Relaxed point defects in AgInCdSe3 (Cc)

Each is one defect in a periodic cell, named by the atoms that it adds and removes. Nearby atoms may have rearranged, and its site needn't be the most stable one. Unless it was free, the lattice is the bulk crystal's, which may come from another functional.

One Ag vacancy (Ag9Cd10In10Se30), relaxed in r2SCAN+rVV10:
59
Lattice="-9.7503 0 6.8997 -8.6669 6.4888 -7.0905 -17.3339 0 -14.181" pbc="T T T"
Ag -27.262 5.388 -18.03
Se -21.04 3.167 -16.871
Se -24.782 5.449 -16.841
In -32.042 5.463 -14.259
Cd -20.903 3.224 -14.211
In -24.613 5.391 -14.204
In -17.297 5.374 -14.106
Se -29.6 5.426 -13.456
Se -18.395 3.145 -13.431
Se -25.913 3.29 -13.386
Se -22.182 5.381 -13.388
Cd -18.542 3.22 -10.816
Ag -29.633 5.363 -10.836
Ag -22.281 5.366 -10.777
In -22.139 1.065 -10.682
In -14.781 1.063 -10.66
Cd -25.96 3.141 -10.729
Ag -14.928 5.366 -10.713
Se -19.709 1.052 -9.869
Se -23.425 3.174 -9.883
Se -27.124 5.442 -9.861
Se -12.365 1.072 -9.791
Se -16.063 3.167 -9.813
Se -19.76 5.423 -9.802
Se -12.42 5.451 -9.721
Ag -19.759 1.107 -7.258
Ag -12.422 1.1 -7.178
Cd -23.487 3.16 -7.219
Cd -16.021 3.252 -7.171
In -19.649 5.396 -7.158
Cd -8.735 3.343 -7.06
In -12.197 5.439 -7.071
Se -24.809 1.007 -6.366
Se -20.95 3.288 -6.375
Se -24.598 5.41 -6.421
Se -9.753 5.649 -6.412
Se -17.251 1.033 -6.254
Se -13.515 3.328 -6.289
Se -17.246 5.393 -6.267
Se -9.905 1.056 -6.192
Cd -20.91 3.256 -3.72
In -17.158 1.077 -3.605
In -9.798 1.069 -3.554
Cd -13.557 3.275 -3.638
Cd -6.202 3.25 -3.576
Ag -17.412 5.555 -3.648
Se -14.721 1.078 -2.8
Se -18.412 3.211 -2.832
Se -11.038 3.222 -2.787
Se -7.381 1.066 -2.71
Se -14.822 5.458 -2.732
Ag -14.774 1.105 -0.183
Ag -7.439 1.078 -0.092
Cd -11.066 3.259 -0.136
Se -15.947 3.299 0.678
Se -12.265 1.04 0.808
Se -4.918 1.047 0.858
In -12.106 1.061 3.462
Se -9.821 1.122 4.566
